Relaxed structures: Fm-3m DyH2(111) on Fm-3m TaN(100)

5 cells of DyH2(111) on 6 of TaN(100), with [1-21] along [011]; the film is strained by +1.9% and −1.9% in the plane and +0.1% along its normal. The learned potential PET-MAD placed the film on the substrate, for up to three pairs of terminations. DFT then relaxed up to 6 Å on each side of the interface, with the rest of the substrate held and the rest of the film rigid, and the same atoms of each slab alone.

The interface (20 Dy, 40 H, 36 N and 36 Ta atoms), relaxed in r2SCAN+rVV10:
132
Lattice="-6.2063 0 0 -3.1032 -9.3095 0 0 0 38.4" pbc="T T F"
N -6.484 -6.307 7.283
N -3.381 -6.307 7.283
N -6.484 -3.204 7.283
N -3.381 -3.204 7.283
N -3.381 -0.101 7.283
N -0.277 -0.101 7.283
Ta -8.037 -7.862 7.644
Ta -4.934 -7.862 7.644
Ta -4.934 -4.759 7.644
Ta -1.831 -4.759 7.644
Ta -4.934 -1.655 7.644
Ta -1.831 -1.655 7.644
Ta -6.444 -6.285 9.569
Ta -3.341 -6.285 9.569
Ta -6.444 -3.182 9.569
Ta -3.341 -3.182 9.569
Ta -3.341 -0.079 9.569
Ta -0.238 -0.079 9.569
N -7.995 -7.833 9.82
N -4.892 -7.833 9.82
N -4.892 -4.73 9.82
N -1.789 -4.73 9.82
N -4.892 -1.627 9.82
N -1.789 -1.627 9.82
N -6.507 -6.299 11.824
N -3.404 -6.299 11.824
N -6.507 -3.196 11.824
N -3.404 -3.196 11.824
N -3.404 -0.093 11.824
N -0.301 -0.093 11.824
Ta -8.05 -7.848 12.035
Ta -4.947 -7.848 12.035
Ta -4.947 -4.745 12.035
Ta -1.844 -4.745 12.035
Ta -4.947 -1.641 12.035
Ta -1.844 -1.641 12.035
Ta -6.206 -9.172 14.01
Ta -3.117 -9.175 14.017
Ta -3.122 -6.076 14.008
Ta -6.217 -6.043 14.005
Ta -6.231 -2.951 14.022
Ta -3.116 -2.941 14.005
N -7.772 -7.623 14.294
N -4.678 -7.617 14.289
N -4.671 -4.502 14.302
N -1.585 -4.507 14.293
N -4.684 -1.413 14.344
N -1.569 -1.411 14.347
N -6.242 -9.247 16.238
N -3.171 -6.229 16.236
N -6.311 -5.991 16.22
N -3.178 -9.176 16.32
N -6.276 -3.03 16.309
N -3.178 -2.996 16.255
Ta -7.724 -7.645 16.508
Ta -4.837 -7.64 16.492
Ta -4.669 -4.626 16.511
Ta -1.742 -4.569 16.515
Ta -4.705 -1.451 16.561
Ta -1.621 -1.471 16.588
Ta -6.425 -9.233 18.545
Ta -3.144 -9.237 18.51
Ta -6.209 -6.229 18.468
Ta -3.097 -5.926 18.481
Ta -6.222 -2.954 18.513
Ta -3.245 -2.888 18.537
N -4.688 -7.736 18.686
N -7.894 -7.594 18.742
N -4.756 -4.562 18.74
N -1.568 -4.435 18.722
N -4.749 -1.44 18.91
N -1.645 -1.408 18.94
H -6.093 -6.54 20.342
H -2.963 -5.629 20.372
H -9.113 -9.059 20.473
H -6.002 -3.147 20.47
Dy -4.908 -8.943 21.205
Dy -7.957 -7.223 21.163
Dy -4.857 -5.013 21.174
Dy -1.792 -3.325 21.209
Dy -4.775 -1.457 21.269
H -2.733 -1.477 21.802
H -3.915 -7.03 21.895
H -7.012 -5.221 21.908
H -0.681 -1.472 21.938
H -6.977 -8.904 22.048
H -3.864 -3.334 22.041
H -4.912 -8.934 23.427
H -8.016 -7.069 23.425
H -4.907 -5.178 23.422
H -1.811 -3.316 23.436
H -4.863 -1.467 23.509
Dy -7.017 -8.875 24.249
Dy -3.916 -7.054 24.165
Dy -7.013 -5.195 24.164
Dy -3.916 -3.372 24.248
Dy -0.76 -1.47 24.214
H -9.111 -8.906 24.943
H -5.994 -7.039 24.945
H -2.889 -5.211 24.941
H -6.009 -3.343 24.946
H -2.871 -1.471 24.931
H -7.016 -8.914 26.421
H -3.913 -7.052 26.421
H -7.016 -5.19 26.421
H -3.913 -3.328 26.421
H -0.81 -1.466 26.421
Dy -9.107 -8.916 27.171
Dy -6.004 -7.054 27.171
Dy -2.901 -5.192 27.171
Dy -6.004 -3.33 27.171
Dy -2.901 -1.468 27.171
H -4.991 -8.911 27.948
H -8.094 -7.049 27.948
H -4.991 -5.187 27.948
H -1.888 -3.325 27.948
H -4.991 -1.463 27.948
H -9.12 -8.909 29.463
H -6.017 -7.047 29.463
H -2.913 -5.185 29.463
H -6.017 -3.323 29.463
H -2.913 -1.461 29.463
Dy -5.002 -8.911 30.139
Dy -8.105 -7.049 30.139
Dy -5.002 -5.187 30.139
Dy -1.899 -3.325 30.139
Dy -5.002 -1.463 30.139
H -7.081 -8.903 31.073
H -3.977 -7.042 31.073
H -7.081 -5.18 31.073
H -3.977 -3.318 31.073
H -0.874 -1.456 31.073

The strained slab of Fm-3m DyH2(111) alone (20 Dy and 40 H atoms), relaxed in r2SCAN+rVV10:
60
Lattice="-6.2063 0 0 -3.1032 -9.3095 0 0 0 24" pbc="T T F"
H -9.09 -9.064 6.679
H -5.987 -7.202 6.679
H -2.884 -5.34 6.679
H -5.987 -3.478 6.679
H -2.884 -1.617 6.679
Dy -4.969 -9.065 7.627
Dy -8.072 -7.203 7.627
Dy -4.969 -5.341 7.627
Dy -1.866 -3.479 7.627
Dy -4.969 -1.617 7.627
H -7.068 -9.065 8.249
H -3.964 -7.203 8.249
H -7.068 -5.341 8.249
H -3.965 -3.479 8.249
H -0.861 -1.617 8.249
H -4.993 -9.068 9.772
H -8.096 -7.206 9.772
H -4.993 -5.344 9.772
H -1.89 -3.482 9.772
H -4.993 -1.62 9.772
Dy -7.089 -9.067 10.512
Dy -3.986 -7.205 10.512
Dy -7.089 -5.343 10.512
Dy -3.986 -3.482 10.512
Dy -0.883 -1.62 10.512
H -9.181 -9.067 11.284
H -6.078 -7.205 11.284
H -2.975 -5.343 11.284
H -6.078 -3.482 11.284
H -2.975 -1.62 11.284
H -7.109 -9.067 12.745
H -4.006 -7.205 12.745
H -7.109 -5.343 12.745
H -4.006 -3.481 12.745
H -0.903 -1.619 12.745
Dy -9.2 -9.069 13.495
Dy -6.097 -7.208 13.495
Dy -2.994 -5.346 13.495
Dy -6.097 -3.484 13.495
Dy -2.994 -1.622 13.495
H -5.084 -9.065 14.272
H -8.187 -7.203 14.272
H -5.084 -5.341 14.272
H -1.981 -3.479 14.272
H -5.084 -1.617 14.272
H -9.213 -9.062 15.786
H -6.109 -7.2 15.786
H -3.006 -5.338 15.786
H -6.109 -3.476 15.786
H -3.006 -1.614 15.786
Dy -5.095 -9.064 16.463
Dy -8.198 -7.202 16.463
Dy -5.095 -5.34 16.463
Dy -1.991 -3.478 16.463
Dy -5.095 -1.617 16.463
H -7.173 -9.057 17.397
H -4.07 -7.195 17.397
H -7.173 -5.333 17.397
H -4.07 -3.471 17.397
H -0.967 -1.609 17.397
